Relaxed structures: amorphous La60Ga40 oxide

A learned potential made each cell by melting and quenching, and DFT then relaxed it at 0 K.

A cell of the glass, with its volume free (Ga16La24O60), relaxed in r2SCAN+rVV10:
100
Lattice="11.5425 0 0 0 11.5425 0 0 0 11.5425" pbc="T T T"
O 6.618 3.429 0.149
O 3.64 4.352 0.137
La 3.038 9.725 0.056
La 0.257 6.499 0.17
O 9.596 5.106 0.271
Ga 9.314 0.261 0.42
O 0.841 8.755 0.358
O 6.417 9.048 0.492
La 4.669 1.996 0.577
O 9.805 10.018 0.58
O 7.533 0.243 0.808
La 8.336 7.828 0.848
O 3.016 6.968 1.228
Ga 0.815 0.697 1.343
O 10.598 1.321 1.366
Ga 2.729 5.074 1.547
O 6.469 5.994 1.532
Ga 11.156 9.261 1.618
O 2.386 1.453 1.842
O 0.93 4.856 1.774
La 8.041 4.156 1.96
O 10.473 7.644 2.09
O 3.57 9.763 2.376
La 6.109 10.077 2.629
O 0.461 10.666 2.556
O 5.252 1.017 2.705
Ga 3.174 7.986 2.808
Ga 5.304 5.658 2.946
O 3.711 4.665 3.037
O 7.721 8.472 2.955
O 8.871 2.517 3.549
O 4.768 7.324 3.516
La 11.156 4.076 3.634
O 9.306 5.336 3.61
La 3.246 0.384 3.709
O 6.343 4.378 3.825
La 10.001 0.493 3.865
O 1.851 8.094 4.084
O 7.695 11.346 4.072
Ga 0.842 9.61 4.212
O 0.294 2.016 4.449
La 6.603 1.893 4.471
La 9.049 7.492 4.457
O 10.608 9.472 4.63
O 5.317 9.881 4.948
O 1.659 10.943 5.184
O 4.207 1.926 5.261
La 2.904 3.866 5.254
Ga 6.957 10.46 5.589
Ga 6.259 4.863 5.674
O 0.273 4.612 5.899
O 7.076 6.477 5.919
La 4.834 7.639 5.879
O 4.475 5.224 5.99
O 8.317 9.306 6.079
O 10.131 0.241 6.239
O 7.034 3.394 6.433
Ga 10.161 9.92 6.498
O 6.658 0.449 6.585
La 0.361 1.873 6.8
O 9.668 6.732 6.901
La 9.081 4.438 7.013
O 0.07 8.941 7.23
La 2.183 10.021 7.233
O 2.589 2.933 7.345
O 2.818 7.613 7.295
La 0.317 6.549 7.479
O 5.936 8.504 7.633
La 4.781 1.53 7.733
O 9.995 2.514 7.934
La 8.419 0.61 8.197
La 8.103 8.082 8.198
O 4.144 10.871 8.199
O 9.454 10.014 8.334
O 1.075 0.228 8.404
Ga 5.276 9.63 8.882
O 10.712 5.18 9.112
Ga 2.834 7.686 9.135
O 6.581 1.836 9.177
O 8.276 4.304 9.27
O 5.186 4.561 9.342
La 2.842 4.084 9.399
O 1.869 9.216 9.487
O 6.898 10.328 9.46
O 1.865 6.261 9.728
Ga 6.671 3.545 9.821
Ga 1.803 1.111 9.862
O 3.518 1.792 9.931
La 11.168 9.886 9.885
O 0.937 2.752 9.994
O 4.394 8.285 9.993
Ga 9.172 5.843 10.104
O 9.73 0.7 10.234
La 10.305 3.034 10.265
O 7.495 6.746 10.252
O 10.075 7.611 10.272
La 5.333 6.211 11.063
Ga 6.527 10.725 11.206
O 1.266 11.49 11.235
O 4.789 11.276 11.482

A cell of the glass, with its volume free (Ga16La24O60), relaxed in r2SCAN+rVV10:
100
Lattice="11.5528 0 0 0 11.5528 0 0 0 11.5528" pbc="T T T"
Ga 4.012 8.927 0.38
Ga 2.872 0.937 0.519
O 4.245 7.109 0.51
O 1.488 2.159 0.596
La 5.933 3.286 0.661
La 2.107 4.488 0.651
O 8.235 4.064 0.762
O 7.186 1.149 0.961
Ga 8.861 8.902 0.973
O 11.1 4.877 1.171
O 2.322 9.268 1.156
O 10.632 9.367 1.324
O 5.107 10.115 1.304
O 4.249 4.455 1.882
O 8.878 7.276 1.917
La 11.537 7.164 1.965
O 9.847 1.827 2.083
O 7.986 10.056 2.218
O 3.115 0.325 2.473
O 1.919 6.1 2.612
Ga 6.162 9.752 2.711
La 4.185 6.631 2.788
Ga 2.457 10.1 2.799
La 0.474 1.604 3.026
O 5.428 2.256 3.01
La 9.348 4.319 2.97
La 7.89 0.944 3.185
O 2.149 3.298 3.218
O 6.133 7.999 3.206
Ga 7.788 7.244 3.399
Ga 3.97 3.427 3.488
O 0.879 10.521 3.624
Ga 4.529 0.768 3.707
O 3.538 8.89 3.689
La 10.166 9.734 3.87
O 10.698 6.262 4.008
O 5.832 11.022 4.056
O 7.691 5.617 4.199
O 10.978 3.393 4.284
O 8.159 2.806 4.417
O 9.935 0.276 4.506
O 4.469 4.854 4.647
La 1.099 5.004 4.586
O 8.384 8.375 4.792
O 3.958 1.933 5.097
O 1.043 1.551 5.369
Ga 3.554 8.372 5.451
La 6.67 3.998 5.637
O 2.566 6.771 5.687
O 10.982 9.019 6.043
La 9.929 2.189 6.122
La 9.589 6.675 6.118
O 5.02 7.433 6.144
Ga 2.498 2.226 6.238
La 0.786 10.984 6.167
Ga 3.971 5.632 6.31
La 6.766 9.035 6.268
O 2.866 9.746 6.4
O 2.407 4.087 6.701
O 8.535 4.782 6.84
O 0.092 5.846 6.798
O 7.708 10.873 7.024
O 7.474 2.34 7.304
La 1.169 7.923 7.498
O 10.645 0.431 7.553
O 4.997 4.805 7.605
O 11.444 2.996 7.737
Ga 0.852 4.5 7.807
O 2.579 1.358 7.891
O 8.251 8.042 7.921
Ga 7.094 0.724 8.074
O 1.054 10.295 8.505
O 5.34 0.409 8.628
La 9.582 10.179 8.563
O 3.01 7.93 8.742
La 3.418 10.448 8.659
La 4.421 2.771 8.98
La 8.066 4.13 8.991
O 11.03 8.111 9.165
La 0.521 1.312 9.271
O 1.079 5.236 9.466
O 8.028 0.224 9.638
O 6.876 6.148 9.75
La 4.542 6.529 9.742
Ga 8.23 7.356 9.697
O 6.474 2.868 9.979
Ga 11.421 6.519 10.022
O 10.019 3.163 10.246
O 9.613 6 10.235
O 4.742 9.379 10.296
O 3.86 4.366 10.548
O 10.725 11.345 10.458
O 2.305 11.36 10.712
O 8.351 8.876 10.765
La 0.662 9.604 10.938
La 6.069 11.327 10.953
O 4.46 1.532 11.393
O 0.831 7.13 11.436
La 9.256 1.355 11.458
Ga 9.808 4.54 11.475

A cell of the glass, with its volume free (Ga16La24O60), relaxed in r2SCAN+rVV10:
100
Lattice="11.5037 0 0 0 11.5037 0 0 0 11.5037" pbc="T T T"
O 3.955 5.054 0.01
La 7.676 7.785 0.009
O 7.707 0.776 0.1
La 7.282 3.134 0.188
O 7.96 5.495 0.172
Ga 9.716 4.918 0.439
O 1.981 1.799 0.648
O 5.119 2.386 1.016
O 10.845 6.236 0.965
O 5.267 7.438 1.023
O 1.556 9.066 1.285
La 5.798 11.485 1.336
O 10.131 3.54 1.646
O 1.913 4.556 1.739
La 9.458 10.864 1.683
O 3.358 11.228 2.018
O 7.172 9.366 2.095
La 3.692 6.022 2.484
O 10.238 8.721 2.535
O 6.998 3.894 2.603
Ga 5.848 8.202 2.633
Ga 2.87 9.627 2.643
La 2.455 1.929 2.829
Ga 5.464 2.962 2.767
Ga 0.494 8.499 2.754
O 7.832 0.703 2.88
O 10.956 0.368 3.121
La 0.086 5.115 3.095
O 1.519 6.988 3.101
O 4.184 8.595 3.358
O 5.119 1.276 3.496
O 4.072 3.865 3.634
La 9.64 2.258 3.668
O 6.548 7.027 3.877
O 1.547 9.614 3.947
O 0.729 3.051 4.027
Ga 6.78 1.004 4.341
La 8.672 8.244 4.343
O 9.728 4.566 4.68
La 7.413 4.89 4.794
O 3.704 6.191 4.994
O 7.429 2.541 5.097
La 11.333 10.875 5.14
O 2.098 0.988 5.199
O 10.938 8.354 5.304
O 8.774 10.209 5.339
Ga 3.98 4.419 5.478
La 1.773 7.604 5.453
O 0.732 5.542 5.633
O 10.203 1.267 5.687
O 6.177 0.093 5.784
Ga 1.331 2.605 5.754
Ga 10.697 4.662 6.248
La 3.813 11.105 6.155
O 5.64 4.538 6.317
O 8.226 6.834 6.302
O 2.782 3.544 6.526
La 5.218 7.153 6.628
O 3.392 8.876 6.732
Ga 7.615 10.679 6.687
O 0.03 3.132 7.003
O 6.227 9.322 7.042
O 1.419 10.643 7.159
Ga 9.756 1.951 7.306
La 6.399 2.311 7.425
O 8.623 3.412 7.47
La 10.161 7.858 7.47
O 8.101 0.698 7.733
O 10.512 5.565 7.837
O 1.049 7.634 7.862
O 4.681 0.49 8.137
La 1.578 5.247 8.136
O 3.724 6.249 8.163
Ga 2.079 9.133 8.242
O 8.617 9.558 8.185
Ga 0.705 0.048 8.613
Ga 6.994 8.802 8.631
O 10.645 1.044 8.709
La 8.41 5.225 8.924
O 6.525 7.118 9.2
O 0.629 9.866 9.537
Ga 4.786 10.736 9.485
O 1.855 1.07 9.574
O 6.128 3.138 9.646
O 3.423 9.402 9.561
O 9.496 7.13 9.802
La 8.916 11.256 9.887
O 6.372 9.867 10.045
O 1.699 3.864 10.102
La 4.22 7.039 10.282
O 9.582 3.776 10.434
La 3.808 2.507 10.46
O 1.782 6.636 10.563
La 11.483 2.355 10.898
O 4.352 0.204 10.986
La 11.325 7.985 10.962
O 9.253 9.389 11.314
La 2.001 11.047 11.413
O 10.894 0.237 11.473
Ga 2.077 5.047 11.474

A cell of the glass, with its volume free (Ga16La24O60), relaxed in r2SCAN+rVV10:
100
Lattice="11.4724 0 0 0 11.4724 0 0 0 11.4724" pbc="T T T"
O 0.476 3.88 0.101
La 2.943 0.644 0.296
O 9.533 1.687 0.255
La 2.403 6.353 0.61
O 4.977 1.914 0.736
O 7.211 3.598 0.708
O 7.176 7.503 0.875
O 3.3 9.818 0.937
O 6.961 10.402 1.405
O 0.898 7.919 1.489
O 2.615 2.783 1.593
Ga 10.362 0.916 1.714
Ga 0.989 3.544 1.835
O 10.478 10.586 1.805
La 6.969 1.341 1.88
O 4.663 4.825 1.893
La 5.27 8.6 1.861
O 9.51 4.683 2.124
Ga 4.329 3.016 2.157
La 7.178 5.518 2.2
O 0.156 2.027 2.636
La 10.712 6.709 2.634
O 3.302 7.232 2.56
O 2.805 0.307 2.794
O 1.093 5.045 2.84
O 9.011 1.247 2.972
La 1.996 9.335 3.115
La 8.682 9.831 3.154
Ga 4.26 5.889 3.374
O 8.568 7.553 3.383
O 5.37 2.369 3.549
O 5.806 6.948 3.644
Ga 1.558 1.284 3.746
O 4.346 9.542 3.833
O 11.074 8.848 3.96
La 9.547 3.269 4.091
O 6.806 11.306 4.188
O 7.55 4.616 4.338
La 4.485 0.188 4.643
O 1.049 11.287 4.751
O 2.363 2.393 4.946
O 10.707 6.184 4.949
O 3.99 5.229 5.035
O 2.034 8.125 5.2
Ga 11.097 10.296 5.161
La 1.478 4.756 5.364
O 9.324 10.707 5.363
La 8.14 6.653 5.53
Ga 0.262 7.607 5.636
La 4.425 7.931 5.633
Ga 7.822 0.34 5.662
O 8.115 2.15 5.807
O 11.064 3.268 5.804
La 5.957 3.559 5.778
O 11.236 9.156 6.602
O 4 10.2 6.682
O 4.897 1.626 6.782
O 6.408 7.566 6.814
O 7.848 4.693 7.094
O 0.932 6.546 7.079
La 2.499 1.86 7.298
O 2.632 4.11 7.306
O 7.402 11.044 7.286
La 9.726 2.841 7.609
O 9.237 7.259 7.816
La 1.942 9.318 7.844
O 1.148 0.033 7.922
O 3.643 7.21 7.946
La 9.289 9.627 8.011
La 5.364 11.134 8.299
Ga 3.248 5.437 8.394
Ga 8.573 5.655 8.457
O 9.844 0.486 8.959
O 0.387 2.508 8.963
O 10.104 4.753 9.01
O 4.921 4.896 9.083
La 0.043 6.665 9.095
La 5.727 7.186 9.107
O 11.199 9.095 9.154
Ga 0.222 0.669 9.367
O 8.084 2.848 9.506
O 3.426 10.417 9.599
O 2.01 5.224 9.814
O 6.164 9.386 9.777
O 3.057 2.304 9.903
Ga 1.575 3.422 10.082
O 7.716 6.034 10.059
Ga 8.644 1.215 10.163
O 1.791 8.052 10.326
La 5.82 3.227 10.361
O 7.017 0.483 10.558
O 8.82 9.258 10.645
Ga 3.348 8.989 10.745
O 0.706 0.177 11.061
Ga 8.498 7.443 11.109
Ga 7.215 10.142 11.059
O 4.363 7.493 11.205
La 9.477 4.122 11.299
O 10.182 6.8 11.438
La 11.356 9.365 11.391

A cell of the glass, with its volume free (Ga16La24O60), relaxed in r2SCAN+rVV10:
100
Lattice="11.4731 0 0 0 11.4731 0 0 0 11.4731" pbc="T T T"
Ga 5.913 6.076 0.021
O 11.113 11.273 0.109
La 0.067 3.571 0.186
Ga 6.697 10.041 0.524
O 6.947 0.389 0.609
O 2.492 7.753 0.753
La 3.338 1.205 0.906
O 4.566 5.157 0.875
O 7.301 6.92 0.871
Ga 2.882 5.935 1.003
O 5.068 9.358 0.983
O 8.483 9.63 0.959
O 2.361 10.529 1.083
La 9.316 0.803 1.227
La 8.517 4.768 1.243
O 5.458 2.523 1.317
La 0.137 7.086 1.534
Ga 0.568 10.613 1.563
O 1.428 4.952 1.785
Ga 6.221 1.045 2.202
O 10.177 3.174 2.262
O 9.638 6.372 2.44
O 11.4 9.186 2.526
La 3.643 9.071 2.647
O 0.225 0.618 2.701
O 4.693 0.142 2.772
O 2.993 2.317 2.839
La 8.347 8.212 2.821
O 3.578 6.644 2.925
O 7.816 1.367 3.123
La 4.655 4.091 3.121
O 7.219 4.628 3.306
La 0.937 3.165 3.497
O 6.879 9.957 3.589
O 0.73 7.032 4.012
Ga 2.467 6.295 4.305
Ga 0.448 0.192 4.512
La 8.844 3.218 4.56
O 2.458 4.474 4.635
Ga 0.096 8.767 4.577
O 9.715 9.197 4.661
O 1.457 10.112 4.729
La 3.731 0.698 4.805
Ga 6.891 5.727 4.835
O 7.143 7.552 4.894
La 8.387 11.268 4.914
O 5.14 5.415 5.076
Ga 6.115 9.122 5.073
O 4.306 9.378 5.059
O 1.6 1.477 5.238
O 4.959 2.584 5.151
O 10.429 0.833 5.368
O 11.008 3.765 5.352
O 8.292 5.144 5.892
O 7.699 1.68 6.088
O 2.433 6.624 6.132
La 0.167 5.809 6.256
O 7.172 9.869 6.436
O 0.084 8.274 6.497
Ga 6.029 2.138 6.634
La 3.891 4.524 6.729
La 9.042 8.209 6.833
La 2.805 8.745 6.938
La 0.181 2.231 7.141
O 4.914 0.654 7.21
O 6.035 3.571 7.758
O 4.484 6.504 7.846
O 2.541 2.153 8.021
O 10.04 6.393 8.007
O 1.254 4.503 8.112
La 8.041 4.869 8.216
O 9.809 3.426 8.303
O 4.792 9.282 8.33
Ga 3.462 0.622 8.504
O 7.406 7.231 8.481
La 6.742 10.865 8.516
Ga 5.663 7.69 8.638
O 2.268 10.653 8.584
O 9.202 9.603 8.696
O 10.589 0.872 8.767
O 2.357 7.708 9.118
O 7.476 1.534 9.229
Ga 9.251 2.003 9.345
O 4.005 4.268 9.334
Ga 2.329 3.5 9.37
La 11.374 10.356 9.447
Ga 3.481 6.13 9.475
La 0.311 6.533 9.532
O 4.411 0.628 10.115
La 5.777 2.774 10.27
O 6.692 9.406 10.255
O 4.885 7.12 10.351
La 8.658 8.096 10.497
O 6.994 4.779 10.619
La 3.566 9.285 10.562
O 2.108 5.406 10.68
O 11.008 8.356 10.743
O 1.911 2.482 10.855
O 9.409 2.508 11.148
O 10.445 5.541 11.274

A cell of the glass, with its volume free (Ga16La24O60), relaxed in r2SCAN+rVV10:
100
Lattice="11.5208 0 0 0 11.5208 0 0 0 11.5208" pbc="T T T"
O 2.567 6.898 0.001
O 4.718 8.945 0.234
O 1.652 1.021 0.353
La 7.342 3.038 0.373
O 1.783 9.755 0.354
La 3.434 4.75 0.664
Ga 3.348 1.542 0.766
La 9.073 9.558 1.008
O 8.37 0.812 1.067
La 6.237 7.283 1.144
O 4.67 0.405 1.293
O 10.663 6.2 1.337
Ga 0.738 11.211 1.26
Ga 0.145 4.642 1.36
O 6.931 9.723 1.596
O 7.805 5.407 1.661
La 1.077 7.706 1.696
O 3.383 2.813 2.105
O 10.632 3.333 2.065
O 11.371 9.778 2.153
O 1.637 5.235 2.363
O 4.95 5.405 2.529
O 6.85 2.864 2.664
La 4.444 9.946 2.749
O 0.476 0.833 2.892
O 2.921 8.245 2.891
La 9.643 1.515 3.022
Ga 6.596 4.681 2.958
O 9.304 8.324 3.061
O 5.813 8.023 3.437
La 9.413 5.992 3.456
La 5.133 1.665 3.844
La 1.821 3.307 3.761
Ga 10.675 9.431 3.84
O 3.171 0.119 3.878
La 4.007 6.73 4.281
O 9.485 10.81 4.306
Ga 1.462 0.246 4.363
O 7.429 5.201 4.488
O 0.305 7.798 4.51
O 11.113 4.76 4.647
O 5.825 10.919 4.609
La 7.491 9.219 4.66
O 3.722 2.971 4.952
O 0.499 10.341 5.036
O 2.272 5.232 5.248
Ga 0.705 6.116 5.223
O 9.583 2.091 5.279
O 9.101 7.352 5.645
O 1.163 1.521 5.756
Ga 1.156 8.863 5.937
O 6.503 1.891 6.027
O 2.851 8.37 6.088
O 4.944 6.002 6.298
Ga 8.14 2.49 6.411
O 6.4 8.47 6.644
La 10.138 11.484 6.577
La 11.035 3.688 6.749
La 7.249 6.087 6.656
La 5.819 11.337 6.939
La 3.701 4.175 6.976
O 0.159 6.207 7.026
O 8.126 10.591 6.975
Ga 10.264 7.442 7.073
O 8.585 4.139 7.17
O 11.309 9.023 7.282
Ga 1.991 1.419 7.477
O 3.837 1.369 7.925
O 9.227 1.799 7.906
La 4.324 7.857 7.891
O 1.539 3.168 8.028
O 0.739 0.433 8.438
O 9.141 7.089 8.458
O 5.401 3.776 8.589
O 3.196 5.874 8.598
La 7.662 8.915 8.758
O 6.254 6.761 8.916
O 5.617 10.063 8.942
Ga 9.054 3.369 8.987
O 10.707 4.294 9.068
O 2.493 8.7 9.312
Ga 4.686 2.268 9.417
La 1.227 6.127 9.422
Ga 6.118 5.108 9.643
La 0.512 9.843 9.682
O 7.892 4.448 9.976
La 0.574 2.382 10.205
O 8.429 10.659 10.263
O 6.129 1.628 10.362
O 11.282 7.804 10.477
O 9.549 2.368 10.583
O 3.421 2.637 10.721
La 9.486 6.222 10.706
Ga 9.267 0.612 10.955
Ga 3.086 8.634 11.067
O 1.022 4.403 11.25
O 8.056 7.889 11.213
La 6.057 10.912 11.181
O 5.602 5.014 11.383
O 10.884 11.29 11.399
